Relaxed structures from a DFT study of interstitial C at the coincidence interface of Pnma NiSi(010) with Ta-terminated WC-type TaN(0001)

They can include metastable forms and reference structures, such as a clean host or a free molecule. Learned potentials proposed many of the starting structures, and made any amorphous part.

A slab (N57Ni72Si72Ta76), relaxed in r2SCAN with the first 58 atoms held:
277
Lattice="5.1101 5.5699 0 -15.3303 11.1397 0 0 0 34.4" pbc="T T F"
N -0.074 0.085 13.691
N -1.903 2.437 13.698
N 1.021 2.714 13.693
N -3.801 4.75 13.738
N -0.84 5.051 13.725
N 2.139 5.364 13.677
N 0.242 7.666 13.691
N -10.554 9.184 13.733
N -7.588 9.476 13.725
N -4.634 9.766 13.745
N -12.416 11.509 13.699
N -9.488 11.824 13.68
N -6.497 12.125 13.7
N -11.359 14.149 13.678
N -8.415 14.457 13.674
N -8.675 6.841 13.757
N -5.695 7.109 13.754
N -2.747 7.384 13.77
N -1.7 10.045 13.775
Ta 0.819 4.392 15.137
Ta 1.862 7.042 15.098
Ta -7.904 11.197 15.1
Ta -12.706 13.131 15.128
Ta -9.766 13.466 15.105
Ta -6.839 13.784 15.136
Ta -0.34 1.745 15.156
Ta -2.147 4.115 15.248
Ta 3.726 4.629 15.182
Ta -7.13 6.185 15.24
Ta -4.139 6.348 15.224
Ta -1.116 6.737 15.195
Ta -8.928 8.512 15.241
Ta -5.986 8.781 15.188
Ta -3.072 9.076 15.245
Ta -0.087 9.301 15.15
Ta -13.846 10.562 15.159
Ta -10.824 10.837 15.226
Ta -4.951 11.445 15.183
Si 2.403 5.701 17.246
Ni -6.505 12.171 17.19
Ni 1.123 1.718 17.268
Si -0.159 3.743 17.339
Ni 0.737 7.537 17.307
Si -10.601 8.76 17.346
Si -7.922 10.109 17.319
Si -12.514 11.301 17.301
Si -9.82 14.911 17.269
Ni -1.857 2.303 17.388
Si -2.525 5.937 17.367
Si -5.017 9.732 17.426
Si -2.6 10.581 17.409
Ni -8.991 12.522 17.361
Ni -11.563 13.456 17.361
Si -5.064 4.278 17.529
Ni -9.11 6.964 17.486
Ni -4.237 7.472 17.526
Ni -6.747 7.99 17.485
Ni -1.676 8.162 17.463
Ta -0.317 1.745 6.504
Ta -5.16 3.798 6.535
Ta -2.203 4.093 6.522
Ta 0.757 4.385 6.508
Ta 3.719 4.675 6.5
Ta -7.037 6.136 6.544
Ta -4.082 6.433 6.542
Ta -1.127 6.73 6.529
Ta 1.832 7.024 6.513
Ta -8.913 8.476 6.529
Ta -5.958 8.771 6.54
Ta -3.004 9.069 6.544
Ta -13.758 10.533 6.502
Ta -10.796 10.822 6.509
Ta -7.837 11.113 6.519
Ta -4.88 11.408 6.534
Ta -12.685 13.173 6.5
Ta -9.722 13.463 6.502
Ta -6.761 13.753 6.514
N -0.049 0.083 7.969
N -1.935 2.432 7.981
N 1.026 2.723 7.971
N -3.819 4.775 8.005
N -0.861 5.069 7.99
N 2.1 5.361 7.974
N -8.652 6.82 8.007
N -5.698 7.114 8.014
N -2.743 7.412 8.011
N 0.214 7.707 7.996
N -10.532 9.165 7.986
N -7.576 9.456 7.998
N -4.62 9.752 8.011
N -1.666 10.049 8.014
N -12.418 11.513 7.971
N -9.458 11.803 7.977
N -6.498 12.096 7.99
N -11.344 14.153 7.967
N -8.382 14.444 7.972
Ta -0.33 1.746 9.38
Ta -5.173 3.797 9.415
Ta -2.214 4.092 9.402
Ta 0.745 4.385 9.385
Ta 3.705 4.677 9.376
Ta -7.054 6.139 9.427
Ta -4.097 6.434 9.424
Ta -1.139 6.729 9.409
Ta 1.821 7.024 9.388
Ta -8.934 8.484 9.41
Ta -5.976 8.777 9.42
Ta -3.021 9.071 9.427
Ta -13.776 10.539 9.378
Ta -10.817 10.83 9.387
Ta -7.858 11.123 9.395
Ta -4.899 11.416 9.414
Ta -12.7 13.177 9.376
Ta -9.741 13.469 9.376
Ta -6.782 13.762 9.39
N -0.055 0.083 10.825
N -1.933 2.433 10.835
N 1.021 2.723 10.825
N 2.099 5.359 10.825
N -10.544 9.173 10.845
N -12.426 11.514 10.828
N -9.472 11.806 10.831
N -6.507 12.104 10.843
N -11.352 14.155 10.82
N -8.392 14.45 10.824
N -3.821 4.771 10.867
N -0.863 5.066 10.85
N -8.66 6.827 10.871
N -5.705 7.114 10.878
N -2.748 7.409 10.877
N 0.211 7.704 10.851
N -7.586 9.46 10.856
N -4.627 9.754 10.873
N -1.673 10.047 10.881
Ta -0.326 1.747 12.269
Ta -5.168 3.787 12.303
Ta -2.205 4.087 12.304
Ta 0.754 4.381 12.273
Ta 3.706 4.676 12.267
Ta -7.055 6.138 12.331
Ta -4.094 6.426 12.326
Ta -1.135 6.72 12.303
Ta 1.833 7.02 12.264
Ta -8.935 8.492 12.311
Ta -5.978 8.777 12.313
Ta -3.019 9.065 12.332
Ta -13.778 10.54 12.27
Ta -10.822 10.831 12.289
Ta -7.861 11.127 12.272
Ta -4.901 11.421 12.305
Ta -12.703 13.177 12.261
Ta -9.748 13.473 12.253
Ta -6.784 13.772 12.279
Si -0.546 1.053 18.803
Ni 3.73 4.473 18.803
Si 2.021 2.975 18.875
Ni -14.126 10.656 18.909
Si -7.914 13.853 18.855
Si -3.301 3.028 19.013
Ni -1.588 4.532 19.006
Ni 0.965 5.11 18.954
Si -0.67 6.733 18.993
Ni -11.551 10.014 19.029
Si -10.634 12.146 18.973
Ni -4.058 5.279 19.214
Si -5.769 6.775 19.164
Si -8.233 8.35 19.191
Si -3.162 8.529 19.223
Ni -6.533 10.001 19.184
Si -5.615 12.189 19.241
Ni -1.457 10.082 19.287
Ni -8.999 10.611 19.26
Ni -3.973 10.688 19.326
Ni 1.033 1.655 20.541
Ni -1.579 2.325 20.52
Si 2.676 5.701 20.506
Ni -11.697 13.506 20.531
Si -10.002 15 20.544
Si 0.104 3.826 20.597
Si -12.574 11.316 20.607
Ni 0.978 7.246 20.678
Ni -9.123 12.821 20.675
Si -4.97 3.885 20.849
Si -2.412 5.777 20.778
Ni -1.549 7.941 20.824
Si -10.058 9.38 20.778
Si -7.452 11.272 20.846
Ni -6.622 13.471 20.817
Si -7.488 5.745 20.943
Ni -9.188 7.218 20.937
Ni -4.113 7.264 20.901
Si -4.988 9.442 20.924
Ni -6.649 7.919 20.95
Si -0.589 1.066 22.186
Si 1.998 2.924 22.195
Ni 3.67 4.452 22.185
Ni -14.212 10.729 22.244
Si -3.12 2.923 22.322
Ni -1.439 4.438 22.331
Ni 1.106 5.109 22.255
Si -10.79 12.261 22.273
Si -8.254 14.132 22.342
Si -0.567 6.632 22.408
Ni -11.67 10.059 22.355
Ni -9.12 10.723 22.392
Ni -3.991 5.127 22.498
Si -3.117 8.515 22.547
Si -5.7 12.204 22.532
Si -5.68 6.641 22.599
Si -8.234 8.533 22.569
Ni -6.549 10.028 22.596
Ni -1.432 10.023 22.581
Ni -3.999 10.691 22.604
Ni 1.026 1.676 23.885
Ni -1.503 2.309 23.889
Si 0.182 3.823 23.937
Si 2.703 5.633 23.912
Ni -11.783 13.533 23.91
Si -10.101 15.067 23.924
Ni 1.07 7.191 23.999
Si -12.59 11.35 23.979
Ni -9.23 12.888 23.985
Si -2.352 5.704 24.09
Si -10.137 9.486 24.067
Si -7.583 11.355 24.15
Ni -6.688 13.547 24.099
Si -4.891 3.84 24.195
Ni -9.222 7.247 24.183
Ni -4.035 7.217 24.208
Ni -1.464 7.893 24.154
Si -7.512 5.699 24.305
Ni -6.64 7.89 24.285
Si -4.967 9.418 24.287
Si -0.645 0.996 25.481
Ni -14.198 10.768 25.534
Si -2.933 2.83 25.612
Ni -1.323 4.433 25.62
Ni 3.617 4.398 25.59
Ni 1.157 4.994 25.603
Ni -9.203 10.771 25.676
Si -10.744 12.467 25.653
Si -8.307 14.217 25.668
Si 1.926 2.755 25.761
Si -0.411 6.575 25.775
Si -3.036 8.553 25.8
Si -8.374 8.662 25.769
Ni -6.644 10.092 25.814
Ni -11.711 10.205 25.775
Si -5.79 12.26 25.787
Ni -3.885 5.029 25.899
Si -5.6 6.546 25.907
Ni -1.306 9.986 25.947
Ni -4.065 10.743 25.914
Ni 1.416 7.015 27.227
Ni -6.76 7.957 27.16
Ni 0.697 1.36 27.284
Ni -3.977 7.241 27.304
Ni -9.337 7.404 27.31
Ni -1.384 7.793 27.34
Si -12.572 11.655 27.345
Ni -6.87 13.568 27.311
Ni -11.612 13.803 27.34
Si 0.045 3.614 27.406
Si -2.241 5.767 27.445
Si -4.712 3.519 27.488
Si -7.579 5.973 27.515
Si -10.197 9.461 27.484
Si -10.338 15.857 27.498
Si 2.304 4.773 27.625
Si -5.084 9.263 27.582
Si -8.014 11.503 27.572
Ni -2.404 3.575 27.717
Si -1.513 1.453 27.845
Ni -10.302 11.678 27.759
Ni -2.949 9.491 27.896
Ni -5.868 11.281 27.864
Si -9.238 13.709 27.884
